Relaxed structures from a DFT study of Re at the coincidence interface of Mo(110) with O-terminated α-quartz SiO2(0001)

They can include metastable forms and reference structures, such as a clean host or a free molecule. Learned potentials proposed many of the starting structures, and made any amorphous part.

A periodic cell (Mo100O72ReSi30), relaxed in r2SCAN with the first 35 atoms held:
203
Lattice="-5.4572 7.7176 0 -11.8239 -5.1451 0 0.0711 -0.8247 23.7967" pbc="T T T"
Mo -11.497 -1.322 0.016
Mo -6.066 6.372 0.036
Mo -10.755 -3.882 0.142
Mo -14.227 -1.244 0.085
Mo -3.311 -1.147 0.101
Mo -9.755 1.146 0.109
Mo -10.728 4.047 0.104
Mo -8.928 -1.288 0.152
Mo -15.163 1.236 0.177
Mo -4.249 1.394 0.173
Mo -5.194 3.97 0.153
Si -12.531 -2.792 21.05
Si -7.523 -2.19 21.165
Si -2.848 -1.933 21.163
Si -14.877 1.474 21.179
Si -10.098 1.715 21.177
Si -5.642 1.717 21.191
O -11.284 -2.181 21.86
O -13.486 1.748 22.001
O -7.02 1.66 22.048
O -8.462 -3.113 22.134
O -4.182 -2.129 22.053
O -1.855 1.932 22.136
O -6.837 -1.115 22.19
O -10.925 0.724 22.181
O -9.459 2.805 22.216
O -1.784 -1.354 22.317
O -4.506 1.902 22.337
O -16.039 1.476 22.351
Mo -13.236 3.101 23.634
Mo -7.103 0.399 23.694
Mo -1.542 0.508 23.728
Mo -12.432 0.595 23.664
Mo -7.851 2.904 23.659
Mo -5.852 -2.061 23.792
Mo -11.585 2.619 2.144
Mo -11.581 -5.105 2.209
Mo -9.723 -2.567 2.226
Mo -13.321 0.014 2.231
Mo -10.666 0.044 2.246
Mo -7.89 -0.005 2.249
Mo -5.204 0.037 2.209
Mo -14.247 2.585 2.202
Mo -8.795 2.592 2.158
Mo -6.12 2.616 2.206
Mo -3.339 2.594 2.226
Mo -9.716 5.157 2.216
Mo -7.018 5.182 2.211
Mo -12.468 -2.542 2.256
Mo -7.02 -2.512 2.253
Mo -2.427 0.028 2.283
Mo -4.252 5.175 2.264
Mo -9.741 1.319 4.442
Mo -7.007 1.313 4.449
Mo -10.625 3.879 4.441
Mo -7.916 3.881 4.448
Mo -10.631 -3.84 4.471
Mo -14.268 -1.254 4.481
Mo -11.541 -1.28 4.482
Mo -6.082 -1.273 4.453
Mo -3.368 -1.255 4.463
Mo -8.835 -1.245 4.466
Mo -15.182 1.316 4.46
Mo -12.444 1.315 4.467
Mo -4.272 1.311 4.472
Mo -1.543 1.314 4.464
Mo -13.355 3.882 4.455
Mo -5.184 3.875 4.465
Mo -6.086 6.444 4.476
Mo -11.544 -5.1 6.684
Mo -9.724 -2.554 6.698
Mo -12.451 -2.543 6.697
Mo -7.008 -2.546 6.678
Mo -13.36 0.008 6.686
Mo -10.637 0.019 6.71
Mo -7.912 0.016 6.672
Mo -5.182 0.032 6.679
Mo -2.436 0.027 6.696
Mo -14.276 2.597 6.686
Mo -11.55 2.596 6.692
Mo -8.822 2.604 6.683
Mo -6.094 2.603 6.679
Mo -3.358 2.597 6.694
Mo -9.73 5.163 6.687
Mo -6.998 5.174 6.684
Mo -4.263 5.167 6.693
Mo -10.616 -3.804 8.923
Mo -14.291 -1.278 8.936
Mo -6.081 -1.286 8.901
Mo -3.367 -1.261 8.912
Re -8.864 -1.244 8.919
Mo -15.182 1.315 8.9
Mo -12.455 1.306 8.88
Mo -9.716 1.301 8.926
Mo -7.021 1.33 8.893
Mo -4.222 1.279 8.898
Mo -10.627 3.877 8.943
Mo -7.928 3.895 8.944
Mo -5.175 3.899 8.933
Mo -6.083 6.463 8.873
Mo -11.559 -1.264 9.017
Mo -1.519 1.329 9.001
Mo -13.371 3.875 8.95
Mo -5.206 0.03 10.943
Mo -11.538 2.459 10.943
Mo -7.009 5.324 10.939
Mo -11.49 -5.115 11.022
Mo -7.893 0.006 10.956
Mo -13.42 0.072 11.042
Mo -5.974 2.437 11.042
Mo -7.13 -2.389 11.092
Mo -14.238 2.586 11.137
Mo -4.294 5.197 11.123
Mo -9.567 -2.471 11.225
Mo -10.812 -0.026 11.213
Mo -2.265 0.071 11.165
Mo -3.535 2.539 11.208
Mo -8.795 2.778 11.261
Mo -9.776 4.967 11.262
O -10.2 -4.111 12.506
O -14.698 -0.959 12.499
O -4.119 -0.842 12.497
O -8.923 0.816 12.569
O -12.725 2.706 12.698
O -7.19 2.857 12.712
O -5.804 5.074 12.672
O -5.906 -2.81 12.778
O -0.632 0.115 12.837
O -2.964 1.368 12.822
O -10.16 -1.372 12.88
O -12.426 -0.012 12.85
Si -13.57 -0.762 13.719
Si -9.299 -0.276 13.736
Si -3.683 0.195 13.69
Si -11.952 3.705 13.719
Si -6.46 3.97 13.655
Si -11.165 -4.705 13.756
O -13.041 -2.154 14.292
O -15.742 1.777 14.291
O -8.002 -0.906 14.472
O -10.755 2.958 14.522
O -5.288 3.245 14.493
O -4.931 0.67 14.592
O -2.639 -0.529 14.675
O -7.507 4.619 14.687
O -7.559 -3.459 14.807
O -10.201 0.41 14.877
O -14.178 -0.05 15.027
O -11.495 -3.922 15.13
Si -5.389 1.953 15.455
Si -7.799 -2.067 15.589
Si -15.209 1.038 15.617
Si -10.526 1.797 15.63
Si -8.056 5.846 15.563
Si -12.503 -2.776 15.672
O -4.071 -2.294 16.044
O -6.888 1.719 15.976
O -4.648 5.528 16.385
O -9.116 -2.186 16.487
O -11.856 1.575 16.487
O -6.556 -1.754 16.551
O -11.679 -1.749 16.609
O -1.895 1.825 16.586
O -9.334 2.182 16.644
O -14.416 1.96 16.686
O -4.47 2.242 16.728
O -7.143 6.169 16.845
Si -5.119 -1.984 17.222
Si -7.867 1.9 17.244
Si -10.336 -1.907 17.494
Si -13.042 1.828 17.535
Si -3.1 2.328 17.549
Si -5.684 6.059 17.51
O -4.71 -0.615 17.964
O -11.551 -5.384 18.051
O -14.732 -1.308 18.078
O -7.789 0.553 18.141
O -7.453 3.157 18.17
O -10.545 4.505 18.273
O -10.108 -0.556 18.356
O -12.788 3.202 18.354
O -10.425 -3.124 18.53
O -13.086 0.61 18.592
O -3.242 1.378 18.839
O -5.777 5.076 18.775
Si -10.953 -4.463 19.223
Si -8.78 -0.166 19.204
Si -13.914 -0.59 19.274
Si -4.085 0.078 19.271
Si -11.526 3.671 19.255
Si -6.684 3.898 19.378
O -8.202 -1.512 19.867
O -10.861 2.364 19.913
O -12.974 -1.693 19.954
O -3.008 -0.872 19.982
O -15.19 2.576 20.041
O -5.656 2.94 20.151
O -12.14 -4.15 20.264
O -5.29 0.411 20.301
O -14.863 0.034 20.431
O -8.986 0.829 20.436
O -6.403 -3.13 20.517
O -7.747 4.438 20.471

A periodic cell (Mo100O72ReSi30), relaxed in r2SCAN with the first 35 atoms held:
203
Lattice="-5.4572 7.7176 0 -11.8239 -5.1451 0 0.0711 -0.8247 23.7967" pbc="T T T"
Mo -11.497 -1.322 0.016
Mo -6.066 6.372 0.036
Mo -10.755 -3.882 0.142
Mo -14.227 -1.244 0.085
Mo -3.311 -1.147 0.101
Mo -9.755 1.146 0.109
Mo -10.728 4.047 0.104
Mo -8.928 -1.288 0.152
Mo -15.163 1.236 0.177
Mo -4.249 1.394 0.173
Mo -5.194 3.97 0.153
Si -12.531 -2.792 21.05
Si -7.523 -2.19 21.165
Si -2.848 -1.933 21.163
Si -14.877 1.474 21.179
Si -10.098 1.715 21.177
Si -5.642 1.717 21.191
O -11.284 -2.181 21.86
O -13.486 1.748 22.001
O -7.02 1.66 22.048
O -8.462 -3.113 22.134
O -4.182 -2.129 22.053
O -1.855 1.932 22.136
O -6.837 -1.115 22.19
O -10.925 0.724 22.181
O -9.459 2.805 22.216
O -1.784 -1.354 22.317
O -4.506 1.902 22.337
O -16.039 1.476 22.351
Mo -13.236 3.101 23.634
Mo -7.103 0.399 23.694
Mo -1.542 0.508 23.728
Mo -12.432 0.595 23.664
Mo -7.851 2.904 23.659
Mo -5.852 -2.061 23.792
Mo -11.585 2.619 2.144
Mo -11.581 -5.105 2.209
Mo -9.723 -2.566 2.227
Mo -13.321 0.015 2.231
Mo -10.666 0.045 2.244
Mo -7.889 -0.006 2.249
Mo -5.203 0.037 2.209
Mo -14.247 2.586 2.201
Mo -8.794 2.592 2.157
Mo -6.12 2.617 2.205
Mo -3.338 2.594 2.225
Mo -9.714 5.157 2.216
Mo -7.019 5.182 2.211
Mo -12.468 -2.542 2.257
Mo -7.018 -2.512 2.252
Mo -2.427 0.029 2.283
Mo -4.252 5.175 2.264
Mo -9.739 1.319 4.441
Mo -10.619 3.876 4.441
Mo -7.913 3.88 4.449
Mo -10.63 -3.839 4.474
Mo -14.267 -1.253 4.48
Mo -11.542 -1.278 4.481
Mo -6.08 -1.274 4.452
Mo -3.369 -1.254 4.466
Mo -8.835 -1.247 4.462
Mo -15.182 1.318 4.461
Mo -12.446 1.317 4.463
Mo -7.007 1.312 4.451
Mo -4.271 1.312 4.473
Mo -1.542 1.315 4.466
Mo -13.352 3.882 4.454
Mo -5.182 3.876 4.461
Mo -6.086 6.444 4.476
Mo -11.545 -5.1 6.685
Mo -9.722 -2.551 6.698
Mo -7 -2.551 6.672
Mo -12.45 -2.543 6.697
Mo -13.361 0.01 6.684
Mo -10.642 0.028 6.701
Mo -7.907 0.018 6.67
Mo -5.184 0.036 6.683
Mo -2.436 0.026 6.698
Mo -14.277 2.598 6.686
Mo -11.547 2.594 6.692
Mo -8.812 2.6 6.687
Mo -6.089 2.602 6.678
Mo -3.356 2.598 6.693
Mo -9.724 5.16 6.69
Mo -6.996 5.173 6.685
Mo -4.262 5.165 6.693
Mo -10.618 -3.808 8.924
Mo -14.286 -1.279 8.938
Mo -6.078 -1.289 8.899
Mo -3.372 -1.256 8.912
Mo -8.857 -1.232 8.911
Mo -15.183 1.311 8.9
Mo -12.462 1.308 8.881
Mo -9.703 1.312 8.928
Re -7.009 1.331 8.887
Mo -4.221 1.28 8.895
Mo -10.623 3.869 8.942
Mo -7.922 3.883 8.95
Mo -5.177 3.895 8.933
Mo -6.084 6.459 8.874
Mo -11.563 -1.26 9.016
Mo -1.519 1.328 9.001
Mo -13.372 3.873 8.95
Mo -5.218 0.039 10.939
Mo -11.537 2.459 10.947
Mo -7.01 5.325 10.938
Mo -11.491 -5.118 11.024
Mo -7.888 0.012 10.954
Mo -13.42 0.074 11.048
Mo -5.98 2.436 11.034
Mo -7.125 -2.395 11.099
Mo -14.245 2.587 11.138
Mo -4.297 5.191 11.125
Mo -9.569 -2.476 11.23
Mo -10.811 -0.013 11.211
Mo -2.27 0.071 11.16
Mo -3.534 2.542 11.208
Mo -8.807 2.786 11.263
Mo -9.783 4.961 11.273
O -10.2 -4.113 12.511
O -14.702 -0.961 12.501
O -4.126 -0.831 12.486
O -8.925 0.813 12.567
O -12.725 2.728 12.692
O -7.183 2.862 12.702
O -5.806 5.081 12.675
O -5.9 -2.794 12.797
O -0.635 0.118 12.837
O -2.966 1.372 12.821
O -10.168 -1.368 12.878
O -12.439 0 12.862
Si -13.577 -0.762 13.725
Si -9.304 -0.277 13.736
Si -3.688 0.199 13.686
Si -11.949 3.714 13.724
Si -6.461 3.975 13.655
Si -11.168 -4.706 13.759
O -13.041 -2.153 14.292
O -15.746 1.775 14.294
O -8.008 -0.909 14.47
O -10.757 2.955 14.524
O -5.292 3.248 14.494
O -4.934 0.674 14.59
O -2.647 -0.532 14.668
O -7.513 4.617 14.684
O -7.559 -3.461 14.815
O -10.202 0.409 14.879
O -14.192 -0.06 15.035
O -11.498 -3.923 15.133
Si -5.393 1.956 15.455
Si -7.803 -2.066 15.592
Si -15.217 1.035 15.622
Si -10.53 1.795 15.632
Si -8.064 5.845 15.559
Si -12.506 -2.776 15.672
O -4.078 -2.294 16.041
O -6.893 1.721 15.975
O -4.657 5.528 16.388
O -9.12 -2.185 16.489
O -11.861 1.572 16.487
O -11.684 -1.75 16.612
O -6.561 -1.748 16.554
O -1.901 1.826 16.584
O -9.338 2.181 16.648
O -14.421 1.956 16.69
O -4.475 2.244 16.73
O -7.151 6.171 16.841
Si -5.123 -1.982 17.222
Si -7.871 1.9 17.244
Si -10.339 -1.907 17.496
Si -13.045 1.825 17.536
Si -3.104 2.328 17.549
Si -5.693 6.062 17.511
O -4.71 -0.615 17.964
O -11.56 -5.382 18.051
O -14.736 -1.308 18.079
O -7.792 0.552 18.14
O -7.457 3.155 18.171
O -10.55 4.505 18.271
O -10.111 -0.557 18.359
O -12.791 3.2 18.354
O -10.427 -3.125 18.531
O -13.087 0.609 18.594
O -3.244 1.378 18.839
O -5.786 5.079 18.776
Si -10.956 -4.464 19.223
Si -8.782 -0.167 19.204
Si -13.915 -0.592 19.276
Si -4.085 0.077 19.271
Si -11.527 3.67 19.254
Si -6.688 3.897 19.38
O -8.203 -1.512 19.868
O -10.861 2.365 19.913
O -12.974 -1.695 19.953
O -3.007 -0.873 19.981
O -15.192 2.572 20.038
O -5.657 2.94 20.151
O -12.14 -4.151 20.267
O -5.29 0.411 20.301
O -14.863 0.032 20.434
O -8.986 0.829 20.436
O -6.404 -3.13 20.516
O -7.75 4.436 20.473

A periodic cell (Mo100O72ReSi30), relaxed in r2SCAN with the first 35 atoms held:
203
Lattice="-5.4572 7.7176 0 -11.8239 -5.1451 0 0.0711 -0.8247 23.7967" pbc="T T T"
Mo -11.497 -1.322 0.016
Mo -6.066 6.372 0.036
Mo -10.755 -3.882 0.142
Mo -14.227 -1.244 0.085
Mo -3.311 -1.147 0.101
Mo -9.755 1.146 0.109
Mo -10.728 4.047 0.104
Mo -8.928 -1.288 0.152
Mo -15.163 1.236 0.177
Mo -4.249 1.394 0.173
Mo -5.194 3.97 0.153
Si -12.531 -2.792 21.05
Si -7.523 -2.19 21.165
Si -2.848 -1.933 21.163
Si -14.877 1.474 21.179
Si -10.098 1.715 21.177
Si -5.642 1.717 21.191
O -11.284 -2.181 21.86
O -13.486 1.748 22.001
O -7.02 1.66 22.048
O -8.462 -3.113 22.134
O -4.182 -2.129 22.053
O -1.855 1.932 22.136
O -6.837 -1.115 22.19
O -10.925 0.724 22.181
O -9.459 2.805 22.216
O -1.784 -1.354 22.317
O -4.506 1.902 22.337
O -16.039 1.476 22.351
Mo -13.236 3.101 23.634
Mo -7.103 0.399 23.694
Mo -1.542 0.508 23.728
Mo -12.432 0.595 23.664
Mo -7.851 2.904 23.659
Mo -5.852 -2.061 23.792
Mo -11.585 2.619 2.144
Mo -11.581 -5.105 2.209
Mo -9.724 -2.566 2.226
Mo -13.322 0.014 2.231
Mo -10.665 0.045 2.245
Mo -7.89 -0.005 2.25
Mo -5.204 0.038 2.208
Mo -14.247 2.586 2.201
Mo -8.795 2.593 2.158
Mo -6.121 2.617 2.206
Mo -3.339 2.594 2.226
Mo -9.715 5.158 2.216
Mo -7.019 5.182 2.211
Mo -12.468 -2.542 2.256
Mo -7.02 -2.511 2.251
Mo -2.427 0.029 2.283
Mo -4.253 5.175 2.264
Mo -9.74 1.319 4.444
Mo -10.623 3.879 4.438
Mo -10.631 -3.838 4.472
Mo -14.268 -1.252 4.481
Mo -11.543 -1.278 4.481
Mo -6.08 -1.273 4.45
Mo -3.369 -1.254 4.464
Mo -8.834 -1.244 4.466
Mo -15.183 1.317 4.461
Mo -12.446 1.317 4.462
Mo -7.006 1.313 4.453
Mo -4.271 1.314 4.47
Mo -1.543 1.315 4.465
Mo -13.355 3.881 4.45
Mo -7.918 3.883 4.452
Mo -5.185 3.876 4.465
Mo -6.086 6.445 4.477
Mo -11.545 -5.1 6.684
Mo -9.725 -2.552 6.697
Mo -12.452 -2.543 6.697
Mo -7.005 -2.55 6.67
Mo -13.362 0.01 6.685
Mo -10.643 0.027 6.701
Mo -7.906 0.014 6.674
Mo -5.183 0.031 6.679
Mo -2.438 0.026 6.698
Mo -14.277 2.599 6.684
Mo -11.551 2.598 6.689
Mo -8.823 2.607 6.685
Mo -6.093 2.604 6.681
Mo -3.359 2.597 6.694
Mo -9.735 5.167 6.691
Mo -7 5.177 6.687
Mo -4.262 5.167 6.693
Mo -10.618 -3.809 8.924
Mo -14.286 -1.279 8.937
Re -6.084 -1.285 8.894
Mo -3.383 -1.265 8.918
Mo -8.861 -1.235 8.909
Mo -15.179 1.317 8.9
Mo -12.455 1.312 8.881
Mo -9.713 1.303 8.922
Mo -7.015 1.336 8.892
Mo -4.224 1.277 8.896
Mo -13.366 3.88 8.948
Mo -10.629 3.884 8.946
Mo -7.928 3.899 8.944
Mo -5.171 3.902 8.934
Mo -6.078 6.463 8.874
Mo -11.568 -1.266 9.017
Mo -1.524 1.321 8.999
Mo -5.201 0.019 10.937
Mo -11.535 2.461 10.945
Mo -7.009 5.326 10.938
Mo -11.487 -5.118 11.024
Mo -7.871 -0.007 10.956
Mo -13.417 0.074 11.047
Mo -5.966 2.436 11.045
Mo -7.111 -2.394 11.087
Mo -14.237 2.591 11.14
Mo -4.288 5.196 11.124
Mo -9.569 -2.483 11.229
Mo -10.803 -0.016 11.203
Mo -2.264 0.068 11.166
Mo -3.534 2.532 11.208
Mo -8.789 2.784 11.268
Mo -9.764 4.959 11.27
O -10.199 -4.115 12.513
O -14.7 -0.964 12.498
O -4.125 -0.838 12.499
O -8.925 0.808 12.555
O -12.724 2.712 12.699
O -7.183 2.843 12.716
O -5.804 5.065 12.668
O -5.903 -2.809 12.783
O -0.633 0.113 12.838
O -2.963 1.367 12.824
O -10.162 -1.372 12.875
O -12.435 -0.009 12.858
Si -13.575 -0.767 13.722
Si -9.3 -0.277 13.729
Si -3.684 0.196 13.693
Si -11.95 3.707 13.722
Si -6.46 3.966 13.655
Si -11.168 -4.71 13.76
O -13.041 -2.158 14.292
O -15.748 1.77 14.294
O -8.003 -0.907 14.465
O -10.754 2.958 14.525
O -5.287 3.247 14.498
O -4.929 0.672 14.597
O -2.639 -0.531 14.675
O -7.509 4.617 14.683
O -7.558 -3.458 14.81
O -10.197 0.411 14.872
O -14.188 -0.062 15.032
O -11.498 -3.927 15.133
Si -5.389 1.955 15.46
Si -7.799 -2.064 15.588
Si -15.213 1.031 15.621
Si -10.526 1.794 15.63
Si -8.058 5.843 15.562
Si -12.505 -2.779 15.673
O -4.073 -2.295 16.042
O -6.89 1.72 15.977
O -4.652 5.524 16.391
O -9.116 -2.181 16.485
O -6.557 -1.748 16.549
O -11.857 1.568 16.485
O -11.681 -1.751 16.609
O -1.899 1.825 16.586
O -9.336 2.179 16.647
O -14.417 1.955 16.686
O -4.474 2.244 16.735
O -7.146 6.165 16.845
Si -5.12 -1.981 17.221
Si -7.869 1.9 17.245
Si -10.336 -1.907 17.493
Si -13.041 1.824 17.533
Si -5.688 6.059 17.513
Si -3.101 2.328 17.551
O -4.709 -0.613 17.963
O -11.556 -5.383 18.051
O -14.733 -1.307 18.079
O -7.79 0.552 18.142
O -7.455 3.156 18.171
O -10.548 4.507 18.271
O -10.11 -0.557 18.357
O -12.787 3.2 18.35
O -10.423 -3.126 18.527
O -13.085 0.61 18.593
O -3.241 1.379 18.842
O -5.782 5.079 18.779
Si -10.953 -4.463 19.221
Si -8.781 -0.167 19.204
Si -13.913 -0.59 19.276
Si -4.085 0.078 19.271
Si -11.526 3.671 19.253
Si -6.687 3.897 19.38
O -8.203 -1.512 19.868
O -10.86 2.365 19.913
O -12.973 -1.693 19.954
O -3.008 -0.873 19.981
O -15.19 2.574 20.039
O -5.657 2.94 20.151
O -12.139 -4.149 20.264
O -5.29 0.411 20.301
O -14.862 0.033 20.433
O -8.986 0.828 20.436
O -6.405 -3.131 20.515
O -7.75 4.436 20.473

A slab (Mo100O72ReSi30, net moment 3.5 μB), relaxed in r2SCAN with the first 35 atoms held:
203
Lattice="-5.4572 7.7176 0 -11.8239 -5.1451 0 0 0 35.64" pbc="T T F"
Si -12.531 -2.792 15.338
Si -7.523 -2.19 15.453
Si -14.877 1.474 15.468
Si -10.098 1.715 15.466
Si -5.642 1.717 15.479
Si -8.305 5.784 15.452
O -11.284 -2.181 16.149
O -13.486 1.748 16.289
O -7.02 1.66 16.337
O -9.639 5.588 16.342
O -8.462 -3.113 16.423
O -1.855 1.932 16.425
O -6.837 -1.115 16.478
O -10.925 0.724 16.47
O -9.459 2.805 16.505
O -16.039 1.476 16.639
O -4.506 1.902 16.625
O -7.241 6.363 16.605
Mo -7.851 2.904 17.947
Mo -13.236 3.101 17.922
Mo -7.103 0.399 17.982
Mo -1.542 0.508 18.017
Mo -12.432 0.595 17.952
Mo -11.426 -2.147 18.101
Mo -5.852 -2.061 18.081
Mo -5.995 5.548 18.121
Mo -8.857 -2.112 18.238
Mo -9.684 0.322 18.194
Mo -16.141 3.01 18.227
Mo -5.123 3.145 18.238
Mo -2.332 3.076 18.17
Mo -10.656 3.222 18.189
Mo -8.697 5.745 18.187
Mo -15.092 0.411 18.263
Mo -4.177 0.569 18.258
O -3.886 0.284 6.49
O -6.861 4.259 6.543
O -13.827 -0.554 6.609
O -9.39 -0.784 6.69
O -11.235 -4.005 6.813
O -12.02 2.919 6.925
O -3.336 3.762 7.006
O -8.006 1.275 7.314
O -9.924 -3.288 7.414
O -9.959 5.659 7.542
O -5.912 -2.204 7.769
Si -3.975 -0.5 7.882
Si -8.972 0.088 7.99
O -8.261 2.531 7.992
Si -6.903 3.515 7.964
Si -13.983 -1.161 8.094
Si -11.826 3.932 8.133
Si -10.67 -4.453 8.261
O -5.565 2.69 8.344
O -15.461 1.844 8.548
O -2.563 -0.824 8.64
O -13.083 -2.359 8.65
O -10.207 0.739 8.813
O -4.871 0.25 9.014
O -13.186 4.335 8.969
O -8.113 -0.748 9.074
O -10.797 3.301 9.224
O -7.203 4.451 9.262
O -14.232 -0.262 9.405
O -11.473 -4.101 9.623
Si -5.306 1.69 9.576
Si -7.911 5.781 9.808
Si -7.826 -2.079 9.921
Si -15.125 0.99 9.876
Si -10.45 1.889 9.911
Si -12.438 -2.868 10.034
O -9.355 5.405 10.409
O -6.639 1.543 10.457
O -4.189 2.333 10.561
O -4.632 5.591 10.605
O -6.485 -1.938 10.798
O -11.574 -1.733 10.806
O -11.696 1.451 10.848
O -14.293 1.87 10.944
O -9.183 2.037 10.903
O -9.025 -2.301 10.972
O -1.72 1.794 11.104
O -7.072 6.388 11.054
Si -5.056 -2.098 11.48
Si -7.754 1.778 11.565
Si -3.104 2.328 11.738
Si -5.654 6.101 11.74
Si -10.323 -1.904 11.811
Si -12.939 1.744 11.807
O -4.793 -0.743 12.315
O -16.898 2.283 12.415
O -2.979 3.818 12.371
O -7.73 0.447 12.496
O -7.444 3.04 12.532
O -10.475 4.387 12.546
O -12.765 3.136 12.632
O -10.127 -0.535 12.662
O -10.543 -3.061 12.904
O -13.062 0.549 12.895
O -3.479 1.388 12.994
O -5.822 5.045 12.952
Si -13.954 -0.615 13.542
Si -8.8 -0.183 13.512
Si -4.159 0.045 13.539
Si -11.521 3.65 13.52
Si -10.945 -4.451 13.56
Si -6.674 3.886 13.647
O -8.306 -1.534 14.228
O -13.037 -1.719 14.264
O -3.034 -0.809 14.324
O -10.914 2.356 14.259
O -15.162 2.643 14.403
O -5.64 2.99 14.503
O -12.146 -4.182 14.613
O -5.335 0.403 14.608
O -14.885 0.048 14.709
O -8.981 0.843 14.734
O -7.734 4.464 14.744
O -11.862 4.626 14.753
Mo -11.515 1.796 20.226
Mo -8.725 1.765 20.245
Mo -12.398 -3.366 20.34
Mo -9.656 -3.391 20.313
Mo -13.25 -0.811 20.319
Mo -10.595 -0.78 20.331
Mo -7.819 -0.831 20.332
Mo -5.132 -0.786 20.29
Mo -14.177 1.759 20.282
Mo -6.05 1.795 20.289
Mo -3.265 1.77 20.311
Mo -9.641 4.335 20.302
Mo -12.406 4.378 20.338
Mo -6.946 4.356 20.296
Mo -4.183 4.353 20.349
Mo -5.144 6.934 20.295
Mo -2.355 -0.796 20.37
Mo -8.759 -2.07 22.547
Mo -6.012 -2.095 22.534
Mo -15.112 0.493 22.545
Mo -12.376 0.493 22.55
Mo -9.671 0.497 22.516
Mo -6.934 0.484 22.537
Mo -5.11 3.047 22.55
Mo -13.288 3.06 22.536
Mo -10.553 3.054 22.524
Mo -7.841 3.054 22.535
Mo -8.756 5.637 22.538
Mo -11.47 -2.101 22.569
Mo -4.206 0.489 22.554
Mo -1.474 0.488 22.554
Mo -16.016 3.054 22.553
Mo -2.375 3.07 22.562
Mo -6.015 5.62 22.564
Mo -12.38 -3.364 24.788
Mo -9.651 -3.379 24.786
Mo -13.299 -0.798 24.777
Mo -10.563 -0.8 24.79
Mo -7.84 -0.796 24.758
Mo -5.106 -0.798 24.766
Mo -2.378 -0.792 24.788
Mo -14.206 1.773 24.782
Mo -11.474 1.768 24.762
Mo -8.746 1.773 24.759
Mo -6.018 1.779 24.764
Mo -3.288 1.776 24.786
Mo -12.388 4.343 24.752
Mo -9.658 4.342 24.758
Mo -4.194 4.345 24.791
Mo -6.929 4.352 24.759
Mo -5.104 6.926 24.781
Mo -11.487 -2.084 27.038
Mo -8.739 -2.099 27.017
Mo -6.02 -2.078 27
Mo -15.115 0.492 27.002
Mo -12.392 0.492 27.012
Mo -9.666 0.479 27.023
Mo -6.922 0.487 27.01
Mo -4.207 0.503 27.014
Mo -1.452 0.502 27.031
Mo -2.359 3.045 27.049
Mo -16.046 3.075 27.045
Mo -13.287 3.053 27.005
Mo -10.57 3.071 27.009
Mo -7.831 3.05 27.009
Mo -5.111 3.074 27.01
Mo -8.744 5.63 27.002
Mo -6.01 5.63 27.006
Re -2.395 -0.819 29.004
Mo -9.58 -3.338 29.098
Mo -10.545 -0.766 29.086
Mo -7.79 -0.762 29.134
Mo -5.141 -0.831 29.143
Mo -13.321 -0.697 29.115
Mo -3.333 1.708 29.108
Mo -14.166 1.759 29.136
Mo -11.467 1.824 29.136
Mo -8.742 1.779 29.138
Mo -5.997 1.775 29.138
Mo -12.394 4.357 29.14
Mo -9.64 4.368 29.125
Mo -4.239 4.374 29.135
Mo -5.14 6.838 29.114
Mo -6.928 4.315 29.15
